Relaxed surfaces of SrSc7As4S4 (R-3m)

Miller indices refer to the conventional cell with roughly a = 3.9 Å, c = 76.2 Å. A slab's termination, or an adsorbate's site, needn't be the most stable one. Unless it was free, the lattice is the bulk crystal's, which may come from another functional.

A (1 0 -1 16) slab (16 As, 16 S, 28 Sc and 4 Sr atoms), relaxed in r2SCAN:
64
Lattice="3.8385 0 0 0 30.8736 0 0 0 23.9263" pbc="T T F"
Sr 1.919 9.823 7.627
S 0 12.124 7.595
As 0 3.858 7.743
As 0 27.237 7.739
S 0 7.6 7.764
As 0 15.875 7.761
As 0 23.347 7.821
S 0 0.151 7.915
Sc 1.919 5.735 8.028
Sc 1.919 14.019 7.994
S 0 19.642 7.975
Sc 1.919 25.298 8.029
Sc 1.919 2.021 8.146
Sc 1.919 17.744 8.147
Sc 1.919 29.095 8.069
Sc 1.919 21.524 8.205
Sc 0 7.72 10.53
S 1.919 9.583 10.548
Sr 0 11.764 10.518
S 1.919 13.981 10.522
Sc 0 0.17 10.614
Sc 0 3.919 10.574
As 1.919 5.823 10.592
Sc 0 15.854 10.599
Sc 0 23.403 10.641
As 1.919 25.287 10.638
Sc 0 27.21 10.577
As 1.919 29.144 10.647
S 1.919 2.049 10.653
As 1.919 17.73 10.728
Sc 0 19.619 10.666
S 1.919 21.516 10.71
S 0 3.961 13.216
As 0 7.747 13.199
As 0 0.19 13.288
Sc 1.919 2.075 13.286
Sc 1.919 5.858 13.26
Sc 1.919 9.623 13.327
As 0 19.655 13.334
S 0 23.428 13.274
Sc 1.919 25.307 13.313
As 0 27.206 13.279
Sc 1.919 29.141 13.349
S 0 11.496 13.405
Sr 1.919 13.713 13.408
S 0 15.894 13.378
Sc 1.919 17.757 13.396
Sc 1.919 21.558 13.352
Sc 0 3.953 15.722
Sc 0 7.733 15.779
Sc 0 23.456 15.78
Sc 0 0.179 15.898
Sc 0 11.458 15.932
Sc 0 19.743 15.899
Sc 0 27.256 15.858
S 1.919 5.835 15.951
S 1.919 25.326 16.011
As 1.919 2.13 16.106
As 1.919 9.602 16.166
S 1.919 17.877 16.162
As 1.919 21.62 16.183
As 1.919 29.114 16.187
S 1.919 13.354 16.332
Sr 0 15.654 16.299

A (1 0 -1 16) slab with S4ScSr beyond the crystal's formula (16 As, 20 S, 29 Sc and 5 Sr atoms), relaxed in r2SCAN:
70
Lattice="3.8385 0 0 0 30.8736 0 0 0 26.6478" pbc="T T F"
Sr 1.919 9.842 7.619
S 0 12.11 7.579
As 0 15.835 7.719
As 0 3.984 7.784
S 0 7.666 7.824
Sc 1.919 14.018 7.935
S 0 0.441 7.977
S 0 19.468 8.003
Sc 1.919 2.055 8.122
Sc 1.919 5.805 8.062
Sc 1.919 17.831 8.062
Sc 0 -0.002 10.457
Sr 0 11.769 10.513
S 1.919 13.986 10.457
Sc 0 15.863 10.544
Sc 0 19.693 10.53
As 1.919 29.02 10.523
S 1.919 2.068 10.648
Sc 0 3.98 10.598
As 1.919 5.864 10.639
Sc 0 7.746 10.609
S 1.919 9.599 10.571
As 1.919 25.232 10.573
As 1.919 17.755 10.662
S 1.919 21.578 10.681
Sc 0 27.141 10.801
Sc 0 23.407 10.892
As 0 0.198 13.201
S 0 3.975 13.235
S 0 15.879 13.229
Sc 1.919 2.084 13.286
Sc 1.919 5.881 13.307
As 0 7.764 13.334
Sc 1.919 9.636 13.315
Sr 1.919 13.693 13.324
Sc 1.919 17.75 13.333
As 0 19.622 13.314
Sc 1.919 21.505 13.341
Sc 1.919 29.13 13.324
S 0 11.507 13.418
S 0 23.411 13.413
Sc 1.919 25.302 13.362
As 0 27.188 13.447
Sc 0 0.245 15.847
Sc 0 3.979 15.756
S 1.919 5.808 15.967
As 1.919 9.631 15.986
Sc 0 19.64 16.038
As 1.919 21.523 16.008
Sc 0 23.406 16.05
S 1.919 25.318 16
As 1.919 2.154 16.075
Sc 0 7.693 16.118
Sc 0 11.523 16.104
Sr 0 15.617 16.135
S 1.919 17.787 16.077
As 1.919 29.24 16.124
S 1.919 13.4 16.191
Sc 0 27.388 16.191
Sc 1.919 25.331 18.526
S 0 7.918 18.645
Sc 1.919 9.555 18.586
Sc 1.919 21.582 18.586
Sc 1.919 13.368 18.713
S 0 26.945 18.671
S 0 19.72 18.823
As 0 11.551 18.929
As 0 23.402 18.864
Sr 1.919 17.544 19.029
S 0 15.277 19.069

A (1 0 -1 16) slab with As2S4Sc4 beyond the crystal's formula (18 As, 20 S, 32 Sc and 4 Sr atoms), relaxed in r2SCAN:
74
Lattice="3.8385 0 0 0 30.8736 0 0 0 29.3693" pbc="T T F"
S 0 12.589 7.427
Sc 1.919 14.166 7.784
As 0 16.124 7.771
Sc 1.919 18.039 8.091
S 0 19.711 8.115
Sr 0 11.598 10.078
S 1.919 14.001 10.366
As 1.919 5.719 10.48
Sc 0 15.93 10.476
As 1.919 25.31 10.542
As 1.919 29.164 10.457
S 1.919 2.044 10.642
S 1.919 9.41 10.558
Sc 0 19.791 10.604
As 1.919 17.825 10.709
Sc 0 27.239 10.74
Sc 0 0.134 10.786
Sc 0 7.589 10.754
S 1.919 21.66 10.752
Sc 0 3.9 10.873
Sc 0 23.49 10.904
S 0 11.458 13.237
Sr 1.919 13.658 13.224
S 0 15.896 13.223
Sc 1.919 2.064 13.339
Sc 1.919 5.793 13.305
As 0 7.693 13.325
Sc 1.919 9.589 13.258
Sc 1.919 29.13 13.296
As 0 0.176 13.368
S 0 3.931 13.381
Sc 1.919 17.797 13.382
As 0 19.672 13.383
Sc 1.919 21.561 13.386
S 0 23.466 13.421
Sc 1.919 25.341 13.355
As 0 27.216 13.355
S 1.919 5.829 15.948
As 1.919 2.079 16.014
Sc 0 3.954 16.014
Sc 0 7.734 15.983
As 1.919 9.623 15.987
Sc 0 11.498 15.987
As 1.919 21.602 16.044
S 1.919 25.364 15.988
Sc 0 27.232 16.03
As 1.919 29.119 16.002
Sc 0 0.165 16.073
S 1.919 13.399 16.147
Sr 0 15.637 16.146
S 1.919 17.837 16.132
Sc 0 19.706 16.111
Sc 0 23.502 16.065
Sc 1.919 5.805 18.465
Sc 1.919 25.395 18.496
Sc 1.919 2.056 18.629
S 0 7.635 18.617
Sc 1.919 21.706 18.615
Sc 1.919 29.161 18.583
As 0 11.47 18.661
S 0 27.251 18.727
As 0 3.985 18.827
Sc 1.919 9.504 18.765
S 0 19.885 18.811
As 0 0.132 18.912
Sc 1.919 13.365 18.894
As 0 23.576 18.889
S 0 15.294 19.003
Sr 1.919 17.697 19.291
S 1.919 9.584 21.255
Sc 0 11.256 21.278
As 1.919 13.171 21.598
Sc 0 15.129 21.585
S 1.919 16.706 21.942
